Relaxed crystal structures

V3AlH (Pm-3m), relaxed in r2SCAN+rVV10:
{"group": "Pm-3m", "cell": {"a": 3.831}, "sites": [["V", "3c", 0, 0.5, 0.5], ["Al", "1a", 0, 0, 0], ["H", "1b", 0.5, 0.5, 0.5]]}

La3Al (Pm-3m), relaxed in r2SCAN+rVV10:
{"group": "Pm-3m", "cell": {"a": 4.953}, "sites": [["La", "3c", 0, 0.5, 0.5], ["Al", "1a", 0, 0, 0]]}

YAl (Pm-3m), relaxed in r2SCAN+rVV10:
{"group": "Pm-3m", "cell": {"a": 3.592}, "sites": [["Y", "1a", 0, 0, 0], ["Al", "1b", 0.5, 0.5, 0.5]]}

La4AlTe3 (Pm-3m), relaxed in r2SCAN+rVV10:
{"group": "Pm-3m", "cell": {"a": 6.451}, "sites": [["La", "1b", 0.5, 0.5, 0.5], ["La", "3d", 0.5, 0, 0], ["Al", "1a", 0, 0, 0], ["Te", "3c", 0, 0.5, 0.5]]}

SrLa3AlTe3 (Pm-3m), relaxed in r2SCAN+rVV10:
{"group": "Pm-3m", "cell": {"a": 6.498}, "sites": [["Sr", "1b", 0.5, 0.5, 0.5], ["La", "3d", 0.5, 0, 0], ["Al", "1a", 0, 0, 0], ["Te", "3c", 0, 0.5, 0.5]]}

AlAc4Te3 (Pm-3m), relaxed in r2SCAN+rVV10:
{"group": "Pm-3m", "cell": {"a": 6.684}, "sites": [["Ac", "1b", 0.5, 0.5, 0.5], ["Ac", "3d", 0.5, 0, 0], ["Al", "1a", 0, 0, 0], ["Te", "3c", 0, 0.5, 0.5]]}

BaAlAc3Te3 (Pm-3m), relaxed in r2SCAN+rVV10:
{"group": "Pm-3m", "cell": {"a": 6.76}, "sites": [["Ba", "1b", 0.5, 0.5, 0.5], ["Ac", "3d", 0.5, 0, 0], ["Al", "1a", 0, 0, 0], ["Te", "3c", 0, 0.5, 0.5]]}

ScAl3 (Pm-3m), relaxed in r2SCAN+rVV10:
{"group": "Pm-3m", "cell": {"a": 4.08}, "sites": [["Sc", "1a", 0, 0, 0], ["Al", "3c", 0, 0.5, 0.5]]}

Zr3Al (Pm-3m), relaxed in r2SCAN+rVV10:
{"group": "Pm-3m", "cell": {"a": 4.364}, "sites": [["Zr", "3c", 0, 0.5, 0.5], ["Al", "1a", 0, 0, 0]]}
